Relaxed structures from a DFT study of rutile TiO2 with 1 Sn for Ti in 8 formula units; (110) film at 0% biaxial strain

They can include metastable forms, forms that only their symmetry keeps from distorting, and reference structures, such as a clean host or a free molecule. Many lattices were held, and may come from another functional. Learned potentials proposed many of the starting structures, and made any amorphous part.

A crystal, started in the rutile structure (SnTi7O16), relaxed in PBEsol while clamped as a (110) film:
{"group": "C2/m", "cell": {"a": 13.577, "b": 6.522, "c": 6.553, "beta": 118.82}, "sites": [["O", "4i", 0, 0.5, 0.3118], ["O", "4i", 0.0005, 0, 0.1946], ["O", "4i", 0.2483, 0.5, 0.9435], ["O", "4i", 0.2487, 0.5, 0.5548], ["O", "8j", 0.1237, 0.1942, 0.6233], ["O", "8j", 0.1327, 0.2984, 0.132], ["Sn", "2b", 0, 0.5, 0], ["Ti", "2c", 0, 0, 0.5], ["Ti", "4i", 0.1248, 0, 0.1101], ["Ti", "4i", 0.1271, 0.5, 0.6373], ["Ti", "4i", 0.2453, 0, 0.7259]]}

A crystal, started in the rutile structure (SnTi7O16), relaxed in r2SCAN+rVV10 while clamped as a (110) film:
{"group": "C2/m", "cell": {"a": 13.599, "b": 6.511, "c": 6.527, "beta": 118.68}, "sites": [["O", "4i", 0, 0.5, 0.6888], ["O", "4i", 0.0002, 0, 0.1947], ["O", "4i", 0.2485, 0.5, 0.9442], ["O", "4i", 0.2487, 0.5, 0.5541], ["O", "8j", 0.1239, 0.1944, 0.6236], ["O", "8j", 0.1319, 0.2987, 0.1316], ["Sn", "2b", 0, 0.5, 0], ["Ti", "2c", 0, 0, 0.5], ["Ti", "4i", 0.1251, 0, 0.1142], ["Ti", "4i", 0.1269, 0.5, 0.6344], ["Ti", "4i", 0.2456, 0, 0.7318]]}

A crystal, started in the rutile structure (SnTi7O16), relaxed in LDA while clamped as a (110) film:
{"group": "C2/m", "cell": {"a": 13.468, "b": 6.474, "c": 6.473, "beta": 118.72}, "sites": [["O", "4i", 0.0002, 0, 0.8118], ["O", "4i", 0.0004, 0.5, 0.695], ["O", "4i", 0.2485, 0, 0.4448], ["O", "4i", 0.2487, 0, 0.0535], ["O", "8j", 0.1237, 0.3053, 0.1237], ["O", "8j", 0.1327, 0.2021, 0.6322], ["Sn", "2c", 0, 0, 0.5], ["Ti", "2b", 0, 0.5, 0], ["Ti", "4i", 0.125, 0.5, 0.6186], ["Ti", "4i", 0.1274, 0, 0.1311], ["Ti", "4i", 0.2451, 0.5, 0.2377]]}
